Relaxed crystal structures

Li4NiRh3O8 (R-3m), relaxed in r2SCAN:
{"group": "R-3m", "cell": {"a": 6.007, "c": 14.156}, "sites": [["Li", "3a", 0, 0, 0], ["Li", "9e", 0.5, 0, 0], ["Ni", "3b", 0, 0, 0.5], ["Rh", "9d", 0.5, 0, 0.5], ["O", "6c", 0, 0, 0.2441], ["O", "18h", 0.1633, 0.8367, 0.0899]]}

Na4NiFe3O8 (C2/m), relaxed in r2SCAN:
{"group": "C2/m", "cell": {"a": 10.547, "b": 5.923, "c": 6.323, "beta": 122.95}, "sites": [["Na", "2a", 0, 0, 0], ["Na", "2b", 0, 0.5, 0], ["Na", "4e", 0.25, 0.25, 0], ["Ni", "2c", 0, 0, 0.5], ["Fe", "2d", 0, 0.5, 0.5], ["Fe", "4f", 0.25, 0.25, 0.5], ["O", "4i", 0.2455, 0, 0.7113], ["O", "4i", 0.2676, 0, 0.2969], ["O", "8j", 0.0153, 0.2391, 0.306]]}

Li4NiFe3O8 (C2/m), relaxed in r2SCAN:
{"group": "C2/m", "cell": {"a": 10.235, "b": 5.788, "c": 5.835, "beta": 124.68}, "sites": [["Li", "2a", 0, 0, 0], ["Li", "2b", 0, 0.5, 0], ["Li", "4e", 0.25, 0.25, 0], ["Ni", "2c", 0, 0, 0.5], ["Fe", "2d", 0, 0.5, 0.5], ["Fe", "4f", 0.25, 0.25, 0.5], ["O", "4i", 0.2554, 0, 0.7425], ["O", "4i", 0.2596, 0, 0.2696], ["O", "8j", 0.0068, 0.2376, 0.2786]]}

Ag4NiFe3O8 (C2/m), relaxed in r2SCAN:
{"group": "C2/m", "cell": {"a": 10.468, "b": 5.975, "c": 7.163, "beta": 120.13}, "sites": [["Ag", "2a", 0, 0, 0], ["Ag", "2b", 0, 0.5, 0], ["Ag", "4e", 0.25, 0.25, 0], ["Ni", "2c", 0, 0, 0.5], ["Fe", "2d", 0, 0.5, 0.5], ["Fe", "4f", 0.25, 0.25, 0.5], ["O", "4i", 0.8844, 0, 0.6674], ["O", "4i", 0.3909, 0, 0.6647], ["O", "8j", 0.1351, 0.239, 0.6615]]}

Cs4NiAl3O8 (P-4), relaxed in r2SCAN:
{"group": "P-4", "cell": {"a": 5.781, "c": 8.179}, "sites": [["Ni", "1a", 0, 0, 0], ["Al", "1d", 0.5, 0.5, 0.5], ["Al", "2g", 0, 0.5, 0.2569], ["Cs", "1b", 0, 0, 0.5], ["Cs", "1c", 0.5, 0.5, 0], ["Cs", "2g", 0, 0.5, 0.7533], ["O", "4h", 0.0365, 0.2552, 0.1314], ["O", "4h", 0.527, 0.7502, 0.6219]]}

Li4NiFe3O8 (C2), relaxed in r2SCAN:
{"group": "C2", "cell": {"a": 5.707, "b": 11.388, "c": 5.126, "beta": 122.97}, "sites": [["Ni", "2a", 0, 0.995, 0], ["Fe", "2a", 0, 0.2525, 0], ["Li", "2a", 0, 0.502, 0], ["Li", "2a", 0, 0.7448, 0], ["Fe", "2b", 0, 0.1275, 0.5], ["Fe", "2b", 0, 0.8683, 0.5], ["Li", "2b", 0, 0.3798, 0.5], ["Li", "2b", 0, 0.6157, 0.5], ["O", "4c", 0.2228, 0.1287, 0.9764], ["O", "4c", 0.2488, 0.368, 0.021], ["O", "4c", 0.2233, -0.004, 0.4697], ["O", "4c", 0.2432, 0.2478, 0.4838]]}

Li4NiFe3O8 (P2/m), relaxed in r2SCAN:
{"group": "P2/m", "cell": {"a": 5.769, "b": 5.793, "c": 5.072, "beta": 124.08}, "sites": [["Ni", "1a", 0, 0, 0], ["Fe", "1e", 0.5, 0.5, 0], ["Li", "1d", 0.5, 0, 0], ["Li", "1b", 0, 0.5, 0], ["Fe", "2k", 0, 0.2485, 0.5], ["Li", "2l", 0.5, 0.2469, 0.5], ["O", "4o", 0.2423, 0.2499, 0.9792], ["O", "2m", 0.2183, 0, 0.4535], ["O", "2n", 0.2578, 0.5, 0.5319]]}

Li4NiFe3O8 (C2), relaxed in r2SCAN:
{"group": "C2", "cell": {"a": 5.788, "b": 8.341, "c": 5.78, "beta": 91.18}, "sites": [["Ni", "2a", 0, 0, 0], ["Fe", "2b", 0, -0.0016, 0.5], ["Li", "2a", 0, 0.4951, 0], ["Li", "2b", 0, 0.5031, 0.5], ["Fe", "4c", 0.2498, 0.7473, 0.2506], ["Li", "4c", 0.2521, 0.7528, 0.7514], ["O", "4c", 0.2316, 0.9891, 0.239], ["O", "4c", 0.2511, 0.0134, 0.7426], ["O", "2a", 0, 0.231, 0], ["O", "2a", 0, 0.7717, 0], ["O", "2b", 0, 0.2462, 0.5], ["O", "2b", 0, 0.7587, 0.5]]}

Cs4NiFe3O8 (P-4), relaxed in r2SCAN:
{"group": "P-4", "cell": {"a": 5.932, "c": 8.261}, "sites": [["Ni", "1a", 0, 0, 0], ["Fe", "1d", 0.5, 0.5, 0.5], ["Fe", "2g", 0, 0.5, 0.2475], ["Cs", "1b", 0, 0, 0.5], ["Cs", "1c", 0.5, 0.5, 0], ["Cs", "2g", 0, 0.5, 0.7542], ["O", "4h", 0.0656, 0.2507, 0.1238], ["O", "4h", 0.563, 0.7503, 0.6264]]}
